Relaxed structures from a DFT study of one Ni atom on free-standing monolayer h-BN with a 21.8° tilt boundary of pentagons and heptagons, with N-N bonds

They can include metastable forms and reference structures, such as a clean host or a free molecule. Learned potentials proposed many of the starting structures, and made any amorphous part.

A slab (48 B, 48 N and 1 Ni atoms, net moment 2 μB), relaxed in r2SCAN+rVV10:
97
Lattice="13.253 0 0 0 19.338 0 0 0 14" pbc="T T F"
Ni 0.849 1.346 5.215
N 2.937 19.31 6.577
B 3.792 18.203 6.74
B 1.518 19.29 6.745
N 9.54 19.311 6.686
B 3.791 1.08 6.757
B 10.4 1.081 6.811
B 10.406 18.205 6.794
N 5.162 18.598 6.839
N 11.779 18.598 6.83
N 5.162 0.688 6.85
N 11.767 0.686 6.858
B 8.148 19.312 6.945
N 0.964 1.346 7.047
B 12.785 1.683 6.952
N 3.307 2.378 6.977
N 9.913 2.376 7.019
N 3.297 16.909 6.957
N 9.916 16.914 7.014
B 12.803 17.621 7.013
N 0.959 17.928 6.98
N 7.583 1.338 7.1
B 6.176 1.659 7.084
B 1.882 2.535 7.065
B 1.869 16.778 7.097
B 6.175 17.628 7.075
N 7.583 17.95 7.095
B 8.491 2.5 7.18
N 12.299 3.061 7.191
N 12.305 16.246 7.219
B 8.492 16.79 7.176
N 5.684 3.037 7.27
B 4.274 3.387 7.276
B 10.889 3.395 7.262
B 4.268 15.905 7.266
B 10.893 15.903 7.275
N 5.68 16.252 7.257
N 1.399 3.858 7.374
B 13.236 4.128 7.443
N 1.399 15.446 7.4
N 8.023 3.836 7.459
B 6.612 4.112 7.517
B 6.611 15.18 7.511
B 13.239 15.173 7.466
N 8.023 15.456 7.457
N 3.788 4.705 7.59
N 10.41 4.708 7.596
B 2.352 4.915 7.644
N 3.786 14.59 7.597
N 10.412 14.59 7.608
B 8.975 4.905 7.688
B 2.351 14.385 7.66
B 8.977 14.39 7.691
N 6.143 5.454 7.804
N 12.769 5.464 7.759
B 11.362 5.771 7.837
B 11.364 13.527 7.85
N 6.142 13.839 7.803
N 12.769 13.836 7.774
B 4.737 5.766 7.853
B 4.736 13.53 7.857
N 1.872 6.218 8.015
N 8.497 6.211 8.047
N 1.871 13.082 8.029
N 8.497 13.084 8.049
B 0.45 6.514 8.061
B 7.076 6.507 8.096
B 0.45 12.785 8.074
B 7.076 12.787 8.096
N 4.273 7.103 8.159
N 10.899 7.104 8.156
N 4.273 12.193 8.165
N 10.899 12.193 8.163
B 2.845 7.235 8.322
B 9.472 7.233 8.334
B 11.809 8.245 8.346
B 2.845 12.062 8.33
B 9.472 12.063 8.337
N 6.592 7.858 8.396
N 13.219 7.861 8.375
B 5.183 8.243 8.356
B 5.183 11.053 8.359
B 11.809 11.052 8.351
N 6.593 11.437 8.396
N 13.219 11.436 8.383
N 4.633 9.648 8.494
N 11.259 9.648 8.489
B 0.962 8.818 8.713
B 7.589 8.818 8.725
B 3.192 9.648 8.724
B 9.819 9.648 8.725
B 0.962 10.477 8.716
B 7.589 10.477 8.725
N 2.36 8.471 8.776
N 8.988 8.471 8.785
N 2.36 10.824 8.781
N 8.988 10.824 8.785

A slab (48 B, 48 N and 1 Ni atoms, net moment 2 μB), relaxed in r2SCAN+rVV10:
97
Lattice="13.253 0 0 0 19.338 0 0 0 14" pbc="T T F"
N 2.372 8.474 5.058
N 8.998 8.473 5.056
B 0.974 8.819 5.12
B 7.6 8.818 5.121
B 3.204 9.649 5.124
B 9.829 9.648 5.117
B 0.973 10.479 5.13
B 7.598 10.478 5.127
N 2.372 10.825 5.077
N 8.996 10.824 5.066
N 4.646 9.649 5.347
N 11.271 9.649 5.339
N 6.604 7.853 5.431
N 13.23 7.853 5.428
N 6.602 11.443 5.442
N 13.229 11.444 5.442
B 2.857 7.227 5.482
B 9.483 7.223 5.474
B 5.195 8.239 5.469
B 11.819 8.237 5.462
B 5.193 11.057 5.482
B 11.819 11.06 5.467
B 2.856 12.069 5.51
B 9.481 12.074 5.478
N 4.286 7.095 5.645
N 10.911 7.09 5.636
N 10.91 12.209 5.634
N 8.51 6.196 5.749
B 0.461 6.499 5.714
B 7.089 6.497 5.711
N 4.284 12.2 5.672
B 0.46 12.799 5.729
B 7.086 12.799 5.723
N 8.507 13.101 5.749
N 1.883 6.202 5.76
N 1.881 13.095 5.789
B 11.373 5.747 5.931
B 4.751 5.754 5.938
B 11.373 13.553 5.911
N 6.157 5.441 5.994
N 12.78 5.443 5.995
B 4.747 13.54 5.968
N 6.152 13.853 6.014
N 12.779 13.861 5.986
B 2.362 4.895 6.117
B 8.989 4.887 6.105
B 2.36 14.402 6.146
B 8.985 14.418 6.07
N 10.422 14.627 6.121
N 3.799 4.692 6.183
N 10.424 4.68 6.177
N 3.796 14.603 6.222
B 6.628 4.1 6.293
B 13.248 4.107 6.308
B 6.62 15.197 6.294
B 13.248 15.201 6.28
N 8.031 15.482 6.313
N 1.409 3.832 6.37
N 8.04 3.822 6.352
N 1.407 15.471 6.381
B 10.9 15.948 6.428
B 4.283 3.379 6.516
N 12.316 16.281 6.494
N 5.694 3.033 6.555
N 12.316 3.042 6.587
B 10.898 3.374 6.563
B 4.278 15.917 6.554
N 5.691 16.267 6.566
B 8.498 16.82 6.586
B 1.884 2.502 6.666
B 8.512 2.5 6.7
B 1.877 16.799 6.695
N 9.925 16.964 6.684
B 12.812 17.643 6.747
N 7.595 17.972 6.732
N 0.976 1.346 6.795
N 7.599 1.344 6.803
B 6.19 1.661 6.778
N 3.308 2.373 6.804
B 6.187 17.644 6.765
N 0.967 17.962 6.798
B 12.83 1.699 6.908
N 9.928 2.38 6.915
N 3.302 16.921 6.857
N 5.17 0.694 7.007
B 10.4 18.236 7.022
N 5.17 18.604 7.03
N 11.781 18.606 6.97
B 1.541 19.323 6.956
B 8.169 19.326 6.972
B 3.798 1.087 7.056
B 3.798 18.211 7.088
N 11.821 0.68 7.214
N 2.936 19.32 7.212
N 9.545 19.316 7.33
B 10.409 1.122 7.375
Ni 11.877 1.242 8.944

A slab (48 B, 48 N and 1 Ni atoms, net moment 2 μB), relaxed in r2SCAN+rVV10:
97
Lattice="13.253 0 0 0 19.338 0 0 0 14" pbc="T T F"
N 2.955 19.304 5.81
B 3.814 1.079 5.926
N 9.576 19.307 5.872
N 5.186 0.686 5.991
B 10.424 1.08 6.003
B 3.816 18.2 5.972
B 10.434 18.203 6.041
N 5.188 18.595 6.017
N 11.802 0.679 6.142
N 3.324 2.374 6.142
N 9.938 2.385 6.136
N 11.805 18.596 6.117
B 1.565 19.306 6.087
B 8.176 19.311 6.11
N 1.008 1.333 6.211
N 7.609 1.339 6.231
B 6.2 1.659 6.22
N 3.322 16.916 6.231
B 12.862 1.638 6.337
B 1.903 2.497 6.31
B 8.512 2.504 6.307
N 9.946 16.916 6.262
B 6.202 17.628 6.268
B 12.835 17.63 6.323
N 0.99 17.952 6.286
N 7.612 17.95 6.278
N 5.707 3.037 6.408
B 4.296 3.383 6.438
B 1.898 16.791 6.389
B 8.519 16.79 6.395
N 12.328 3.026 6.499
B 10.905 3.384 6.481
B 4.296 15.908 6.518
B 10.923 15.91 6.547
N 5.708 16.254 6.48
N 12.337 16.257 6.515
N 1.425 3.826 6.629
N 8.047 3.837 6.6
B 0.02 4.11 6.727
B 6.636 4.111 6.663
B 6.639 15.181 6.736
N 1.427 15.46 6.689
N 8.051 15.457 6.682
N 3.813 4.695 6.779
N 10.436 4.699 6.796
B 0.016 15.182 6.754
B 2.379 4.895 6.868
B 8.998 4.901 6.857
B 2.38 14.392 6.926
B 9.005 14.392 6.928
N 3.815 14.595 6.851
N 10.442 14.595 6.865
N 6.168 5.45 6.965
N 12.797 5.442 7.013
B 4.763 5.758 7.033
N 6.171 13.84 7.029
N 12.798 13.841 7.042
B 11.389 5.755 7.065
B 4.765 13.53 7.091
B 11.393 13.53 7.104
N 1.899 6.198 7.237
N 8.522 6.205 7.221
B 0.479 6.499 7.295
B 7.101 6.502 7.265
N 4.299 7.093 7.349
B 0.479 12.785 7.322
B 7.104 12.785 7.315
N 1.9 13.084 7.277
N 8.526 13.083 7.276
N 10.927 7.091 7.366
N 4.301 12.191 7.387
N 10.928 12.19 7.397
B 2.873 7.222 7.524
B 9.497 7.223 7.523
B 5.209 8.235 7.542
N 13.247 7.848 7.593
N 6.618 7.851 7.572
B 11.837 8.233 7.56
B 5.211 11.047 7.564
B 11.838 11.047 7.575
N 6.62 11.432 7.602
N 13.248 11.431 7.61
B 2.874 12.059 7.555
B 9.5 12.059 7.559
N 4.661 9.64 7.688
N 11.288 9.639 7.699
B 0.991 8.809 7.917
B 7.615 8.809 7.907
B 3.221 9.638 7.919
B 9.846 9.638 7.924
B 0.991 10.468 7.926
B 7.616 10.468 7.921
N 2.39 8.461 7.971
N 9.013 8.462 7.968
N 2.39 10.814 7.986
N 9.014 10.813 7.987
Ni 11.865 1.663 8.19

A slab (48 B, 48 N and 1 Ni atoms, net moment 2 μB), relaxed in r2SCAN+rVV10:
97
Lattice="13.253 0 0 0 19.338 0 0 0 14" pbc="T T F"
Ni 0.833 17.942 5.217
N 2.923 0.008 6.558
B 1.505 0.029 6.737
N 9.527 0.008 6.669
B 3.778 1.117 6.711
B 3.777 18.238 6.743
N 5.149 0.722 6.809
N 11.765 0.722 6.814
B 10.392 1.115 6.772
B 10.387 18.239 6.806
N 5.148 18.632 6.828
B 8.135 0.008 6.925
N 3.283 2.412 6.925
N 11.753 18.635 6.852
N 0.946 1.392 6.961
B 6.161 1.693 7.043
B 12.789 1.7 6.993
N 9.902 2.408 6.982
N 3.294 16.943 6.975
N 9.9 16.946 7.024
B 12.771 17.639 6.955
N 0.951 17.978 7.05
N 7.569 1.371 7.066
B 1.855 2.543 7.07
B 8.478 2.532 7.144
B 1.868 16.787 7.068
B 6.162 17.662 7.071
N 7.57 17.983 7.087
N 5.666 3.071 7.221
N 12.292 3.076 7.192
B 4.254 3.417 7.23
B 10.879 3.419 7.244
N 12.286 16.263 7.206
B 8.477 16.821 7.179
B 4.26 15.935 7.277
B 10.876 15.928 7.275
N 5.67 16.284 7.266
N 1.385 3.875 7.37
N 8.009 3.867 7.421
B 13.225 4.149 7.438
N 1.385 15.466 7.389
B 6.597 4.143 7.475
B 6.599 15.21 7.518
B 13.222 15.196 7.461
N 8.01 15.486 7.463
N 3.772 4.732 7.561
N 10.398 4.733 7.575
B 2.337 4.937 7.628
N 3.774 14.618 7.599
N 10.396 14.616 7.613
B 8.963 4.933 7.656
N 12.756 5.486 7.748
B 2.338 14.409 7.659
B 8.962 14.418 7.698
N 6.128 5.483 7.767
B 4.722 5.793 7.824
B 11.35 5.795 7.822
N 6.129 13.869 7.808
N 12.755 13.861 7.78
B 4.724 13.557 7.859
B 11.349 13.554 7.855
N 1.858 6.24 8
N 8.484 6.238 8.017
B 0.437 6.536 8.049
N 1.858 13.107 8.032
B 7.062 6.535 8.064
N 4.259 7.128 8.137
N 10.885 7.128 8.141
B 0.436 12.81 8.078
B 7.062 12.815 8.099
N 8.483 13.112 8.056
N 4.259 12.219 8.163
N 10.885 12.219 8.168
B 2.831 7.258 8.304
B 9.458 7.258 8.312
B 5.169 8.268 8.336
B 11.795 8.268 8.336
B 2.832 12.087 8.33
B 9.458 12.089 8.342
N 6.579 7.884 8.371
N 13.206 7.884 8.365
B 5.169 11.078 8.352
B 11.795 11.077 8.352
N 6.579 11.463 8.393
N 13.206 11.461 8.386
N 4.619 9.672 8.481
N 11.246 9.672 8.483
B 0.948 8.841 8.703
B 7.575 8.842 8.706
B 3.179 9.671 8.713
B 9.805 9.671 8.716
B 0.949 10.501 8.714
B 7.575 10.501 8.718
N 2.347 8.494 8.762
N 8.974 8.495 8.766
N 2.348 10.848 8.778
N 8.974 10.847 8.783

A slab (48 B and 48 N atoms), relaxed in r2SCAN+rVV10:
96
Lattice="13.253 0 0 0 19.338 0 0 0 14" pbc="T T F"
N 2.374 8.495 5.932
N 9 8.495 5.934
N 2.374 10.847 5.946
N 9 10.847 5.948
B 0.975 8.841 5.997
B 7.602 8.841 5.997
B 3.205 9.671 5.996
B 9.832 9.671 5.998
B 0.975 10.501 6.006
B 7.602 10.5 6.007
N 4.646 9.67 6.224
N 11.273 9.67 6.226
N 6.605 7.878 6.315
N 13.232 7.878 6.316
N 6.605 11.461 6.333
N 13.232 11.461 6.334
B 2.858 7.251 6.366
B 9.485 7.251 6.367
B 5.196 8.263 6.351
B 11.822 8.263 6.353
B 5.196 11.076 6.365
B 11.822 11.076 6.367
B 2.858 12.087 6.389
B 9.485 12.087 6.391
N 4.286 7.12 6.531
N 10.913 7.12 6.533
N 1.884 6.227 6.649
N 8.51 6.227 6.649
B 0.463 6.525 6.607
B 7.089 6.525 6.606
N 4.286 12.218 6.555
N 10.913 12.217 6.557
B 0.463 12.812 6.634
B 7.089 12.812 6.633
N 1.884 13.109 6.679
N 8.51 13.109 6.68
B 4.75 5.781 6.83
B 11.377 5.781 6.831
N 6.155 5.47 6.892
N 12.782 5.471 6.893
B 4.75 13.555 6.859
B 11.377 13.555 6.86
N 6.155 13.866 6.921
N 12.782 13.866 6.923
B 2.363 4.92 7.004
B 8.99 4.919 7.002
B 2.363 14.417 7.034
B 8.99 14.417 7.033
N 3.799 4.717 7.075
N 10.426 4.717 7.073
N 3.799 14.619 7.105
N 10.426 14.618 7.105
N 1.41 3.854 7.246
N 8.036 3.854 7.243
B 6.624 4.13 7.186
B 13.251 4.13 7.187
B 6.624 15.207 7.214
B 13.251 15.206 7.215
N 1.41 15.483 7.274
N 8.036 15.483 7.272
N 5.693 3.058 7.439
N 12.319 3.057 7.437
B 4.28 3.403 7.406
B 10.907 3.403 7.401
B 4.28 15.934 7.431
B 10.907 15.934 7.429
B 1.88 2.521 7.539
B 8.506 2.521 7.533
N 5.693 16.28 7.463
N 12.319 16.28 7.462
N 0.971 1.362 7.638
N 7.597 1.361 7.634
B 6.187 1.683 7.643
B 12.814 1.683 7.641
B 1.88 16.817 7.559
B 8.506 16.817 7.555
N 0.971 17.977 7.649
N 7.597 17.978 7.646
N 3.305 2.396 7.69
N 9.931 2.395 7.681
N 3.305 16.943 7.711
N 9.932 16.943 7.705
B 6.187 17.656 7.657
B 12.814 17.656 7.656
B 1.54 0.001 7.802
B 8.166 0.001 7.796
N 5.17 0.716 7.884
N 11.796 0.716 7.876
B 3.797 1.108 7.931
B 10.424 1.108 7.921
B 3.797 18.233 7.941
B 10.424 18.233 7.933
N 5.17 18.625 7.89
N 11.796 18.625 7.883
N 2.934 0.002 8.067
N 9.56 0.002 8.058
